Relaxed structures: Al0.25Ga0.75As0.625P0.375/Al0.375Ga0.625As on Al0.375Ga0.625As(001)

Each layer is strained to the substrate's lattice, and an alloy is one quasirandom cell.

Bulk Al0.25Ga0.75As0.625P0.375, strained in its (001) plane (4 Al, 10 As, 12 Ga and 6 P atoms), relaxed in r2SCAN+rVV10:
32
Lattice="7.9988 0 0 0 7.9988 0 0 0 10.9992" pbc="T T T"
Ga 0.001 4.047 0.72
Ga 3.999 4.046 0.717
Al 4.051 7.949 0.675
Ga 7.952 7.951 0.675
P 1.999 4.017 2.037
P 6 4.014 2.037
As 2 7.985 2.037
P 5.999 7.984 2.04
Al 5.999 2.005 3.337
Ga 1.997 2.054 3.392
Ga 1.997 5.948 3.414
Al 5.999 5.994 3.358
As 4.017 2.015 4.786
As 7.98 2.017 4.788
As 4.017 5.986 4.788
As 7.98 5.983 4.79
Ga 4.048 4.006 6.223
Ga 7.95 4.006 6.226
Ga 0.001 7.993 6.181
Al 3.998 7.993 6.176
As 1.999 4.014 7.586
P 6 4.013 7.586
As 2.001 7.981 7.589
As 5.997 7.984 7.588
Ga 6 2.053 8.916
Ga 1.999 2.002 8.96
Ga 6.001 5.945 8.986
Ga 1.997 5.994 9.033
As 4.013 2.012 10.34
As 7.986 2.015 10.338
P 4.013 5.983 10.333
P 7.985 5.983 10.335

A superlattice of the two layers (16 Al, 39 As, 32 Ga and 9 P atoms), relaxed in r2SCAN:
96
Lattice="7.9988 0 0 0 7.9988 0 0 0 33.4686" pbc="T T T"
Al 4.042 0.004 0.677
Ga 7.961 0.001 0.675
Ga 0 3.998 0.701
Ga 3.999 4 0.702
As 2.001 0.002 2.045
P 5.999 0.003 2.03
P 1.999 3.997 2.026
P 6.001 3.997 2.024
Al 5.999 2.006 3.346
Al 5.999 5.993 3.332
Ga 1.997 2.057 3.404
Ga 1.997 5.941 3.393
As 4.018 2.014 4.791
As 7.979 2.018 4.791
As 4.019 5.984 4.769
As 7.978 5.981 4.77
Ga 4.05 4.011 6.216
Ga 7.947 4.011 6.218
Ga 0 7.989 6.17
Al 3.999 7.988 6.169
As 1.998 4.016 7.578
P 6 4.018 7.58
As 2.001 7.98 7.58
As 5.997 7.982 7.579
Ga 6 2.054 8.906
Ga 1.998 2.002 8.954
Ga 6.001 5.947 8.982
Ga 1.997 5.994 9.025
As 4.014 2.013 10.333
As 7.983 2.016 10.333
P 4.014 5.984 10.327
P 7.985 5.982 10.33
Ga 3.999 4.048 11.711
Ga 7.997 4.048 11.718
Al 4.054 7.949 11.667
Ga 7.947 7.949 11.668
P 2.001 4.02 13.034
P 5.996 4.016 13.039
As 2.001 7.982 13.017
P 5.998 7.981 13.039
Al 6.001 2.005 14.334
Ga 1.999 2.046 14.37
Ga 1.999 5.956 14.408
Al 6.001 5.994 14.366
As 4.009 2.007 15.769
As 7.989 2.006 15.771
As 4.011 5.993 15.793
As 7.988 5.994 15.794
Al 0.005 0.003 17.187
Ga 3.996 0.003 17.191
Ga 4.005 3.997 17.203
Ga 7.992 3.997 17.201
As 1.999 0.008 18.606
As 6.002 0.008 18.603
As 1.999 3.991 18.609
As 5.999 3.991 18.622
Al 2.002 1.999 20.029
Al 5.998 1.995 20.033
Ga 2.002 5.997 20.011
Ga 5.998 6.001 20.015
As 0.001 1.997 21.44
As 3.999 1.996 21.441
As 0.001 6.001 21.435
As 3.999 6.003 21.435
Al 0 4 22.845
Al 3.999 0 22.857
Ga 3.999 4.002 22.85
Al 0.001 7.997 22.853
As 1.998 4.001 24.262
As 6.001 4.001 24.262
As 1.999 7.997 24.264
As 6 7.997 24.264
Ga 2.001 2 25.679
Ga 5.998 2.001 25.68
Ga 2.001 5.998 25.68
Ga 5.998 5.997 25.681
As 0.001 1.996 27.093
As 3.998 1.999 27.095
As 0.001 6.002 27.092
As 3.998 6.001 27.094
Ga 0.003 4.003 28.496
Ga 3.996 4.003 28.502
Al 0 7.996 28.508
Ga 4 7.997 28.511
As 1.997 0.004 29.925
As 6.002 0.003 29.926
As 1.998 3.995 29.922
As 6.001 3.996 29.906
Al 2.003 2 31.344
Al 5.996 2.01 31.333
Ga 2.002 5.997 31.332
Ga 5.997 5.988 31.323
As 4.004 2.006 32.745
As 7.994 2.007 32.74
As 4.004 5.995 32.747
As 7.994 5.992 32.743
